Relaxed structures from a DFT study of these cases:
- an O vacancy near the interface of amorphous HfO2 on amorphous InGaZn4O7
- an O vacancy with added H near the interface of amorphous HfO2 on amorphous InGaZn4O7

They can include metastable forms and reference structures, such as a clean host or a free molecule. Learned potentials proposed many of the starting structures, and made any amorphous part.

A periodic cell (Ga11HHf40In11O156Zn44, charge +1), relaxed in r2SCAN:
263
Lattice="11 0 0 0 11 0 0 0 26.5684" pbc="T T T"
O 4.512 8.627 0.071
H 7.699 1.084 0.51
O 2.979 6.534 0.628
O 10.939 7.209 0.565
In 1.484 2.61 0.834
O 6.958 9.094 0.894
Zn 7.341 7.141 1.085
O 1.821 10.041 1.149
Zn 10.952 10.893 1.113
O 6.164 5.582 1.282
Zn 2.91 8.465 1.324
Zn 5.771 1.815 1.53
O 1.343 4.58 1.46
O 5.149 10.985 1.484
In 8.417 10.313 1.825
Zn 4.412 6.031 1.931
O 10.877 1.761 2.023
Zn 3.272 0.093 2.068
O 7.81 1.434 2.076
Zn 10.241 7.791 2.282
Zn 5.639 9.228 2.438
O 2.625 1.897 2.461
O 5.356 3.309 2.615
Ga 9.24 2.386 2.732
O 8.838 4.152 2.704
Zn 6.887 4.426 2.695
O 8.438 7.262 2.728
O 4.288 7.902 2.755
Zn 1.484 5.215 3.24
O 3.454 5.516 3.615
O 7.086 9.995 3.618
Zn 0.95 1.908 3.707
O 0.106 6.506 3.688
In 3.702 3.252 3.777
O 3.935 10.605 3.928
O 10.294 9.132 3.96
In 8.964 5.748 4.149
Zn 5.731 0.232 4.377
O 1.699 3.574 4.445
Ga 3.725 7.2 4.449
O 9.872 1.857 4.477
O 7.012 4.922 4.63
O 2.213 8.37 4.568
Zn 8.207 8.834 4.697
Zn 10.167 10.938 4.701
Ga 0.441 7.926 4.838
O 4.991 2.067 5.035
O 1.253 0.341 5.071
Ga 2.729 10.079 5.154
Zn 6.325 3.381 5.483
O 8.228 7.215 5.697
O 5.049 7.444 5.67
O 9.965 4.959 5.861
Zn 0.956 4.684 5.953
Zn 9.505 3.057 6.074
Zn 6.468 6.158 6.129
O 8.88 10.376 6.088
O 2.218 6.04 6.431
O 6.001 10.855 6.355
Ga 1.157 1.365 6.646
O 0.044 7.925 6.612
O 7.726 2.421 6.715
Zn 4.646 1.293 6.773
Zn 5.327 9.012 6.777
Ga 7.67 0.51 6.925
O 0.386 2.987 6.918
O 5.307 4.52 6.887
O 3.34 9.617 6.852
O 2.819 1.189 7.414
In 9.421 6.567 7.35
Zn 10.19 9.567 7.398
Zn 3.645 5.266 7.483
O 0.083 0.296 7.701
Zn 1.855 7.526 7.696
O 7.59 5.528 7.977
O 6.326 8.342 8.347
In 6.549 3.657 8.425
O 5.223 2.01 8.498
Ga 2.658 10.461 8.454
O 7.7 0.265 8.733
Zn 0.628 3.886 8.719
O 10.686 5.584 8.73
O 9.384 8.388 8.763
O 1.448 9.084 8.822
O 2.583 4.131 8.919
O 3.481 6.893 8.886
Zn 3.302 2.349 9.213
Ga 0.229 0.927 9.44
Zn 4.618 8.358 9.467
Zn 5.742 0.547 9.629
In 6.718 6.458 9.626
O 4.19 10.254 9.587
O 2.029 0.757 9.831
O 10.666 2.598 9.815
In 7.698 9.344 9.804
O 5.344 4.879 10.038
In 10.948 8.953 10.334
Zn 8.28 1.356 10.412
O 7.369 3.115 10.399
O 10.091 10.883 10.38
In 3.293 5.493 10.467
Ga 10.282 5.92 10.47
O 8.429 6.12 10.877
O 6.051 8.005 10.864
O 4.076 2.086 11.036
O 0.553 7.109 11.059
O 6.91 10.99 11.089
Zn 5.582 3.338 11.371
O 8.941 8.869 11.504
In 3.322 10.982 11.527
Zn 8.418 4.261 11.629
O 10.42 4.552 11.72
Zn 10.777 2.628 11.777
O 1.58 9.784 11.915
O 2.286 4.588 12.091
O 3.722 6.879 12.114
Zn 2.078 7.948 12.163
Zn 9.401 10.634 12.248
O 9.085 1.606 12.287
Zn 2.754 2.664 12.401
Zn 8.303 7.386 12.545
Ga 5.168 7.953 12.586
O 4.71 9.743 12.579
Zn 6.378 10.784 12.939
O 1.025 1.819 12.977
Zn 0.575 5.445 13.063
O 5.15 4.01 13.164
O 6.553 7.027 13.419
O 3.72 0.945 13.459
O 8.187 4.108 13.557
Zn 3.494 5.127 13.616
Zn 1.044 10.873 13.688
O 6.545 1.617 13.778
O 1.393 7.12 13.768
Ga 8.275 2.276 13.859
O 9.56 6.666 13.868
O 10.215 9.981 13.871
Zn 6.487 5.086 13.971
Zn 10.751 8.13 14.313
O 7.167 9.592 14.279
O 2.966 3.215 14.394
O 10.946 4.272 14.63
Zn 4.086 10.273 14.6
Hf 4.814 2.239 14.679
O 4.528 8.219 14.718
O 2.189 9.741 14.874
Hf 1.152 2.702 14.988
O 9.32 1.526 15.175
Hf 9.291 5.259 15.324
O 3.116 5.765 15.443
Hf 2.585 7.721 15.399
Hf 8.748 10.331 15.367
Hf 6.521 7.844 15.521
O 0.986 0.874 15.626
O 7.275 5.893 15.603
O 4.774 0.692 16.023
O 5.12 3.774 16.039
O 0.655 7.951 16.143
O 8.477 8.345 16.104
O 8.214 3.761 16.228
O 7.544 0.464 16.549
O 10.256 10.002 16.615
O 1.868 3.306 16.813
Hf 1.319 10.273 16.856
O 5.392 6.564 17.006
O 5.888 9.103 17.013
Hf 3.409 4.641 17.122
O 9.829 6.024 17.107
Hf 8.755 2.066 17.212
O 2.907 8.762 17.178
Hf 6.616 4.713 17.363
Hf 10.107 8.033 17.445
Hf 5.852 0.069 17.668
O 10.282 3.506 18.046
O 1.974 0.661 18.108
Hf 4.484 7.93 18.169
O 10.172 1.024 18.294
O 7.262 2.857 18.322
O 3.001 6.226 18.344
Hf 0.936 2.278 18.504
O 4.909 4.266 18.503
O 0.346 9.381 18.635
O 7.706 5.829 18.737
O 8.766 8.66 18.905
O 7.501 0.273 19.017
O 4.713 9.88 18.974
O 5.101 1.481 19.216
O 2.334 3.784 19.219
Hf 9.601 5.104 19.152
O 0.304 6.815 19.302
Hf 9.373 10.6 19.573
O 5.634 7.405 19.815
Hf 4.198 3.209 20.078
Hf 1.863 5.654 20.082
Hf 7.676 7.64 20.239
Hf 7.232 1.988 20.297
O 8.684 3.632 20.356
Hf 1.079 8.766 20.357
O 0.66 1.967 20.512
Hf 4.376 10.964 20.582
O 10.974 4.659 20.722
O 2.749 7.549 20.673
O 2.421 10.271 20.723
O 9.005 1.128 20.837
O 9.006 6.383 20.909
O 5.916 3.416 21.09
O 10.893 10.328 21.055
O 3.36 1.657 21.218
O 3.568 4.944 21.227
O 8.382 9.503 21.287
O 6.191 0.52 21.445
Hf 10.057 2.743 21.537
Hf 4.7 7.367 21.646
Hf 1.595 0.742 21.911
O 4.783 9.421 21.876
O 0.022 7.937 22.025
O 6.749 7.929 22.12
O 1.434 5.886 22.332
Hf 10.237 5.883 22.428
O 7.864 2.544 22.624
Hf 6.7 9.98 22.636
O 5.722 5.878 22.651
O 1.693 3.114 22.886
Hf 9.999 9.845 22.887
O 10.81 1.143 22.965
Hf 6.507 4.07 22.95
Hf 2.898 4.553 23.139
O 10.312 3.943 23.188
O 1.362 9.74 23.179
O 8.28 5.466 23.424
O 3.635 7.434 23.386
Hf 1.615 7.69 23.433
O 4.612 3.433 23.609
O 8.345 10.843 23.552
O 8.933 8.163 23.676
O 2.34 0.921 23.884
Hf 7.107 7.053 24.052
O 5.795 0.631 24.303
Hf 7.805 1.551 24.466
Hf 0.511 2.456 24.511
O 0.021 6.674 24.455
O 6.214 8.932 24.487
O 2.502 5.686 24.815
Hf 4.075 1.85 24.877
O 7.145 3.567 24.931
Zn 9.139 4.176 24.882
O 10.623 9.722 25
O 9.527 2.168 25.127
O 5.618 6.105 25.226
Hf 1.794 10.414 25.211
O 2.108 8.357 25.312
Hf 3.954 7.163 25.442
O 2.398 2.95 25.532
Hf 9.872 7.95 25.502
O 0.02 4.166 25.735
O 3.714 10.993 25.773
O 8.168 6.988 25.883
O 0.763 0.96 26.11
Hf 5.662 10.217 26.058
O 7.405 0.539 26.299
Zn 5.908 4.381 26.257
O 5.055 2.616 26.43
Hf 1.132 5.716 26.384

A periodic cell (Ga11HHf40In11O156Zn44, charge +1), relaxed in r2SCAN:
263
Lattice="11 0 0 0 11 0 0 0 26.5684" pbc="T T T"
O 4.489 8.593 0.101
O 10.879 7.188 0.57
O 2.958 6.519 0.657
In 1.448 2.584 0.854
O 6.952 9.062 0.86
Zn 10.956 10.853 1.129
O 1.83 10.02 1.159
O 6.18 5.581 1.29
Zn 7.215 7.219 1.288
Zn 5.952 1.772 1.43
Zn 2.931 8.459 1.384
O 1.315 4.56 1.482
In 8.329 10.563 1.539
O 5.133 10.976 1.465
Zn 4.414 6.011 1.943
O 10.859 1.741 2.042
Zn 3.285 0.102 2.074
O 7.759 1.489 2.313
Zn 10.232 7.877 2.28
O 2.605 1.882 2.466
O 5.337 3.29 2.492
Zn 5.626 9.272 2.461
O 8.861 4.187 2.674
Zn 6.886 4.361 2.702
Ga 9.254 2.414 2.787
O 8.445 7.304 2.802
O 4.323 7.882 2.775
Zn 1.494 5.213 3.258
O 3.469 5.501 3.617
O 7.084 10.011 3.569
Zn 0.962 1.905 3.727
In 3.733 3.231 3.727
O 0.117 6.521 3.672
O 10.333 9.156 3.92
O 3.969 10.621 3.937
In 9.002 5.735 4.154
Zn 5.793 0.269 4.347
O 1.736 3.57 4.45
O 9.929 1.891 4.515
Ga 3.735 7.179 4.472
O 2.236 8.374 4.545
Zn 8.204 8.766 4.514
O 7.036 4.919 4.615
Zn 10.143 10.949 4.67
Ga 0.46 7.944 4.816
O 5.03 2.089 5.007
O 1.27 0.329 5.071
Ga 2.754 10.08 5.147
Zn 6.356 3.392 5.496
O 8.261 7.227 5.678
O 5.071 7.439 5.68
O 10.008 4.966 5.869
Zn 1.006 4.685 5.955
Zn 9.541 3.068 6.113
Zn 6.508 6.17 6.12
O 8.892 10.4 6.068
O 2.266 6.066 6.396
O 6.009 10.879 6.351
Ga 1.174 1.36 6.636
O 0.077 7.95 6.596
Zn 4.665 1.321 6.748
O 7.75 2.439 6.729
Zn 5.361 9.029 6.749
Ga 7.686 0.519 6.912
O 0.427 2.993 6.931
O 5.336 4.531 6.888
O 3.337 9.581 6.851
In 9.451 6.587 7.335
O 2.845 1.18 7.397
Zn 10.179 9.584 7.355
Zn 3.676 5.288 7.475
Zn 1.918 7.582 7.644
O 0.11 0.294 7.703
O 7.614 5.544 7.969
O 6.345 8.359 8.338
In 6.572 3.668 8.425
Ga 2.675 10.473 8.443
O 5.233 2.027 8.488
O 7.713 0.278 8.725
Zn 0.645 3.899 8.724
O 10.687 5.587 8.732
O 9.403 8.406 8.746
O 1.49 9.086 8.839
O 2.601 4.147 8.911
O 3.509 6.899 8.872
Zn 3.319 2.361 9.202
Ga 0.244 0.938 9.434
Zn 4.631 8.375 9.442
Zn 5.758 0.555 9.602
In 6.727 6.473 9.608
O 4.206 10.27 9.579
O 2.045 0.776 9.822
O 10.675 2.607 9.814
In 7.712 9.357 9.788
O 5.358 4.894 10.041
In 10.957 8.959 10.302
Zn 8.287 1.365 10.404
O 7.377 3.124 10.402
O 10.107 10.891 10.377
In 3.304 5.506 10.459
Ga 10.283 5.93 10.467
O 8.429 6.131 10.875
O 6.054 8.014 10.852
O 4.077 2.105 11.037
O 6.915 0 11.079
O 0.545 7.125 11.064
Zn 5.584 3.349 11.366
O 8.942 8.877 11.493
In 3.331 10.996 11.513
Zn 8.42 4.276 11.629
O 10.42 4.564 11.723
Zn 10.778 2.638 11.773
O 1.588 9.806 11.92
O 2.29 4.601 12.089
O 3.715 6.891 12.111
Zn 2.071 7.963 12.155
Zn 9.411 10.639 12.234
O 9.088 1.612 12.282
Zn 2.75 2.675 12.399
Zn 8.298 7.396 12.534
Ga 5.168 7.961 12.559
O 4.708 9.75 12.579
Zn 6.378 10.79 12.923
O 1.02 1.84 12.986
Zn 0.581 5.45 13.059
O 5.148 4.017 13.167
O 6.543 7.037 13.411
O 3.714 0.957 13.455
O 8.188 4.117 13.561
Zn 3.494 5.138 13.616
Zn 1.045 10.888 13.68
O 6.541 1.62 13.772
Ga 8.27 2.282 13.844
O 1.382 7.133 13.763
O 9.539 6.68 13.877
O 10.209 9.994 13.87
Zn 6.487 5.096 13.966
Zn 10.739 8.141 14.297
O 7.154 9.597 14.274
O 2.963 3.226 14.403
O 10.945 4.289 14.64
Zn 4.077 10.278 14.589
Hf 4.809 2.245 14.672
O 4.511 8.224 14.725
O 2.178 9.756 14.882
Hf 1.15 2.716 14.998
O 9.302 1.536 15.172
Hf 9.285 5.271 15.329
O 3.102 5.776 15.445
Hf 2.567 7.733 15.393
Hf 8.732 10.346 15.354
Hf 6.505 7.85 15.506
O 0.968 0.888 15.629
O 7.264 5.902 15.604
O 4.764 0.696 16.016
O 5.114 3.777 16.043
O 0.63 7.968 16.137
O 8.459 8.358 16.102
O 8.207 3.777 16.24
O 7.531 0.47 16.548
O 10.229 10.024 16.617
O 1.861 3.32 16.832
Hf 1.296 10.281 16.854
O 5.372 6.551 17.006
O 5.873 9.1 17.002
Hf 3.405 4.65 17.12
O 9.815 6.033 17.125
Hf 8.743 2.071 17.204
O 2.881 8.755 17.183
Hf 6.599 4.712 17.363
Hf 10.073 8.048 17.429
Hf 5.837 0.068 17.659
O 1.946 0.67 18.107
O 10.27 3.511 18.053
Hf 4.47 7.929 18.155
O 10.144 1.034 18.311
O 7.244 2.841 18.319
O 2.986 6.219 18.362
Hf 0.919 2.284 18.524
O 4.893 4.256 18.513
O 0.306 9.384 18.634
O 7.685 5.821 18.755
O 8.741 8.646 18.917
O 7.477 0.246 19.016
O 4.703 9.872 18.958
O 5.081 1.476 19.214
Hf 9.573 5.088 19.167
O 2.315 3.769 19.261
O 0.304 6.831 19.356
Hf 9.352 10.59 19.56
O 5.615 7.404 19.809
Hf 4.188 3.201 20.091
Hf 1.854 5.645 20.098
Hf 7.655 7.631 20.25
Hf 7.202 1.964 20.29
O 8.656 3.606 20.362
Hf 1.034 8.739 20.355
O 0.63 1.956 20.531
O 2.386 10.262 20.645
Hf 4.344 10.94 20.566
O 10.948 4.649 20.728
O 2.716 7.551 20.705
O 8.965 1.089 20.853
O 8.976 6.367 20.938
O 10.874 10.319 21.049
O 5.902 3.379 21.113
O 3.339 1.634 21.221
O 3.588 4.986 21.225
O 8.384 9.485 21.322
O 6.159 0.495 21.427
Hf 10.007 2.7 21.56
Hf 4.67 7.344 21.627
Hf 1.581 0.694 21.887
O 4.718 9.405 21.885
O 10.956 7.949 22.072
O 6.703 7.962 22.12
O 1.412 5.891 22.335
Hf 10.247 5.853 22.422
O 5.795 5.853 22.599
O 7.877 2.522 22.681
Hf 6.623 10.023 22.694
Hf 9.921 9.875 22.846
O 1.739 3.167 22.935
O 10.808 1.104 22.956
Hf 6.538 4.009 22.976
O 1.48 9.729 23.121
O 10.327 3.912 23.181
Hf 2.933 4.609 23.158
O 3.624 7.29 23.378
Hf 1.612 7.709 23.415
O 8.31 5.472 23.487
O 4.629 3.444 23.626
O 8.305 10.853 23.576
O 8.809 8.198 23.811
O 2.29 0.945 23.88
Hf 7.026 7.022 23.962
O 5.765 0.566 24.232
Hf 0.556 2.415 24.505
O 0.006 6.704 24.463
O 6.128 8.86 24.495
Hf 7.77 1.482 24.665
Zn 9.175 4.057 24.831
Hf 4.054 1.845 24.858
O 2.484 5.642 24.872
O 10.681 9.694 24.909
O 7.192 3.558 24.988
O 9.564 2.087 25.114
O 5.608 6.066 25.204
Hf 1.822 10.405 25.199
O 2.122 8.34 25.29
Hf 3.937 7.14 25.469
Hf 9.91 8.004 25.492
O 2.414 2.902 25.586
O 0.023 4.136 25.735
O 3.707 10.982 25.741
O 8.168 6.841 26.012
O 0.773 0.918 26.112
Hf 5.646 10.194 26.053
H 8.377 5.923 26.229
O 7.326 0.429 26.341
Zn 5.881 4.357 26.274
O 5.113 2.561 26.365
Hf 1.112 5.695 26.42

A periodic cell (Ga11HHf40In11O156Zn44, charge +3), relaxed in HSE06:
263
Lattice="11 0 0 0 11 0 0 0 26.5684" pbc="T T T"
O 4.383 8.591 0.175
O 10.891 7.013 0.406
O 2.932 6.453 0.65
In 1.446 2.534 0.811
Zn 7.31 7 0.897
O 6.842 8.882 1.091
O 6.154 5.522 1.315
Zn 0.392 10.876 1.258
Zn 5.888 1.979 1.381
O 5.368 0.031 1.51
O 1.292 4.467 1.472
Zn 2.83 8.351 1.466
O 1.124 9.239 1.696
In 7.587 10.677 1.754
Zn 4.397 6.001 1.985
O 10.851 1.591 2.053
Zn 10.728 7.854 2.152
Zn 3.708 0.36 2.322
O 7.769 1.6 2.326
O 2.594 1.84 2.463
O 8.713 7.197 2.471
O 5.35 3.292 2.635
O 8.916 4.192 2.714
Zn 6.912 4.4 2.737
Zn 5.566 8.951 2.666
Ga 9.313 2.432 2.816
O 4.139 7.786 2.902
H 8.293 7.973 2.853
Zn 1.494 5.186 3.207
O 3.452 5.427 3.635
O 0.162 6.564 3.67
O 7.007 9.911 3.716
Zn 0.974 1.901 3.752
In 3.73 3.275 3.825
O 10.174 9.234 3.999
O 4.019 10.542 4.029
In 9.072 5.755 4.156
O 1.726 3.557 4.438
O 9.969 1.934 4.53
Zn 5.768 0.231 4.553
O 7.107 4.948 4.629
O 2.161 8.409 4.625
Ga 3.551 7.03 4.702
Zn 10.221 0.013 4.814
Ga 0.373 8.033 4.816
Zn 8.255 9.045 4.986
O 1.306 0.37 5.114
O 5.029 2.099 5.066
Ga 2.731 10.065 5.208
Zn 6.394 3.416 5.525
O 8.308 7.248 5.603
O 5.058 7.452 5.682
Zn 1.057 4.754 5.929
O 10.059 5.029 5.868
Zn 6.503 6.193 6.112
Zn 9.589 3.13 6.155
O 2.417 6.14 6.204
O 8.911 10.478 6.187
O 6.027 10.886 6.472
O 0.082 7.964 6.609
Ga 1.22 1.439 6.676
O 7.788 2.484 6.742
Zn 4.703 1.389 6.838
O 0.5 3.086 6.924
O 5.338 4.535 6.879
Zn 5.271 8.977 6.893
O 3.293 9.563 6.912
Ga 7.688 0.599 7.02
O 2.873 1.179 7.41
In 9.444 6.638 7.355
Zn 3.714 5.371 7.509
Zn 10.334 9.629 7.501
Zn 1.982 7.726 7.596
O 0.045 0.454 7.681
O 7.587 5.633 7.946
O 6.274 8.389 8.444
In 6.545 3.768 8.472
Ga 2.673 10.53 8.508
O 5.248 2.097 8.554
Zn 0.641 3.958 8.745
O 10.673 5.63 8.718
O 9.362 8.447 8.746
O 7.695 0.338 8.801
O 3.454 6.964 8.769
O 1.346 9.241 8.771
O 2.605 4.225 8.915
Zn 3.314 2.437 9.243
Ga 0.236 1.006 9.445
In 6.755 6.568 9.628
O 4.17 10.297 9.65
Zn 5.725 0.595 9.672
Zn 4.568 8.363 9.722
O 2.039 0.864 9.821
O 10.68 2.672 9.822
In 7.705 9.421 9.848
O 5.349 5.013 10.03
In 10.916 9.024 10.342
Zn 8.248 1.449 10.445
O 7.354 3.222 10.416
In 3.284 5.617 10.434
O 10.101 10.954 10.363
Ga 10.303 5.999 10.456
O 8.46 6.174 10.853
O 6.246 8.113 10.949
O 0.574 7.196 10.996
O 6.918 0.069 11.122
O 4.061 2.182 11.061
Zn 5.556 3.445 11.376
O 8.996 8.934 11.501
In 3.312 0.078 11.56
Zn 8.465 4.342 11.627
O 3.755 7.383 11.557
O 10.481 4.636 11.703
Zn 10.769 2.696 11.782
O 1.554 9.935 11.932
Zn 2.047 8.081 12.109
O 2.436 4.774 12.165
Zn 9.438 10.711 12.237
O 9.088 1.677 12.284
Zn 2.751 2.771 12.426
Zn 8.276 7.451 12.515
Ga 5.175 8.06 12.596
O 4.718 9.855 12.622
O 1.028 1.931 12.989
Zn 6.388 10.852 12.958
Zn 0.608 5.497 13.07
O 5.147 4.042 13.206
O 6.524 7.035 13.395
O 3.696 1.027 13.462
O 8.21 4.149 13.546
O 1.44 7.186 13.696
Zn 1.034 10.939 13.707
O 6.55 1.662 13.812
Zn 3.505 5.034 13.829
Ga 8.271 2.323 13.854
Zn 6.516 5.115 13.947
O 9.543 6.704 13.854
O 10.203 10.027 13.866
Zn 10.744 8.164 14.251
O 7.154 9.587 14.254
O 2.943 3.222 14.453
O 10.951 4.326 14.631
O 4.486 8.148 14.598
Zn 4.059 10.315 14.582
Hf 4.808 2.25 14.7
O 2.191 9.782 14.897
Hf 1.117 2.733 15.018
O 9.298 1.546 15.159
Hf 9.28 5.292 15.312
Hf 8.722 10.343 15.342
Hf 2.556 7.748 15.371
O 3.032 5.789 15.546
Hf 6.506 7.84 15.474
O 0.94 0.895 15.617
O 7.267 5.905 15.599
O 4.761 0.687 16.003
O 5.068 3.791 16.063
O 0.611 7.968 16.075
O 8.45 8.351 16.073
O 8.198 3.782 16.215
O 7.531 0.464 16.537
O 10.21 10.017 16.602
O 1.828 3.323 16.85
Hf 1.278 10.275 16.84
O 5.829 9.091 16.931
O 5.371 6.534 16.984
O 9.809 6.02 17.124
Hf 8.747 2.074 17.174
Hf 3.376 4.646 17.209
O 2.875 8.719 17.168
Hf 6.585 4.692 17.339
Hf 10.061 8.033 17.382
Hf 5.836 0.039 17.637
O 10.248 3.484 18.033
O 1.926 0.66 18.088
Hf 4.478 7.903 18.13
O 10.128 1.016 18.291
O 7.236 2.805 18.287
Hf 0.901 2.268 18.507
O 4.902 4.222 18.528
O 3.026 6.229 18.459
O 0.305 9.339 18.575
O 7.669 5.792 18.743
O 8.749 8.593 18.889
O 4.727 9.831 18.94
O 7.455 0.18 18.995
O 5.099 1.429 19.214
O 2.331 3.752 19.249
Hf 9.546 5.045 19.162
O 0.353 6.791 19.357
Hf 9.34 10.548 19.505
O 5.6 7.36 19.795
Hf 4.201 3.157 20.089
Hf 1.839 5.6 20.143
Hf 7.185 1.893 20.238
Hf 7.65 7.567 20.207
Hf 1.024 8.686 20.301
O 8.622 3.55 20.359
O 0.603 1.931 20.512
O 2.387 10.213 20.597
Hf 4.35 10.876 20.554
O 10.915 4.596 20.714
O 8.946 1.03 20.818
O 8.973 6.314 20.903
O 2.642 7.508 20.892
O 10.843 10.252 20.984
O 5.91 3.286 21.126
O 3.328 1.579 21.165
O 3.638 4.959 21.215
O 8.339 9.427 21.271
O 6.152 0.431 21.435
Hf 9.962 2.635 21.549
Hf 4.703 7.225 21.627
Hf 1.565 0.656 21.797
O 4.726 9.322 21.863
O 10.986 7.855 21.977
O 6.702 7.854 22.1
O 1.419 5.755 22.314
Hf 10.231 5.789 22.405
Hf 6.639 9.905 22.615
O 7.923 2.416 22.718
O 5.794 5.749 22.662
Hf 9.919 9.754 22.783
O 10.835 1.057 22.937
O 1.79 3.124 22.938
Hf 6.571 3.912 22.969
O 1.386 9.671 23.008
Hf 3.003 4.559 23.145
O 10.344 3.823 23.19
Hf 1.667 7.614 23.247
O 8.299 5.336 23.441
O 3.66 7.156 23.373
O 4.644 3.354 23.637
O 8.913 8.037 23.581
O 8.294 10.724 23.554
O 2.362 0.855 23.782
Hf 7.085 6.942 23.983
O 5.723 0.536 24.332
O 0.091 6.575 24.335
Hf 0.542 2.415 24.43
O 6.11 8.812 24.49
Hf 7.825 1.368 24.63
Hf 4.034 1.77 24.85
Zn 9.136 4.013 24.869
O 2.557 5.548 24.881
O 10.65 9.604 24.887
O 7.174 3.432 24.994
Hf 1.754 10.325 24.964
O 9.583 1.998 25.13
O 2.172 8.332 25.136
O 5.613 6.088 25.266
Hf 9.915 7.814 25.35
Hf 3.908 7.109 25.478
O 2.36 2.811 25.555
O 0.009 4.025 25.739
O 8.185 6.94 25.791
O 3.624 10.917 25.81
Hf 5.572 10.111 25.993
O 0.873 0.748 26.177
Zn 5.879 4.361 26.198
O 7.378 0.208 26.305
Hf 1.132 5.565 26.349
O 5.003 2.611 26.389
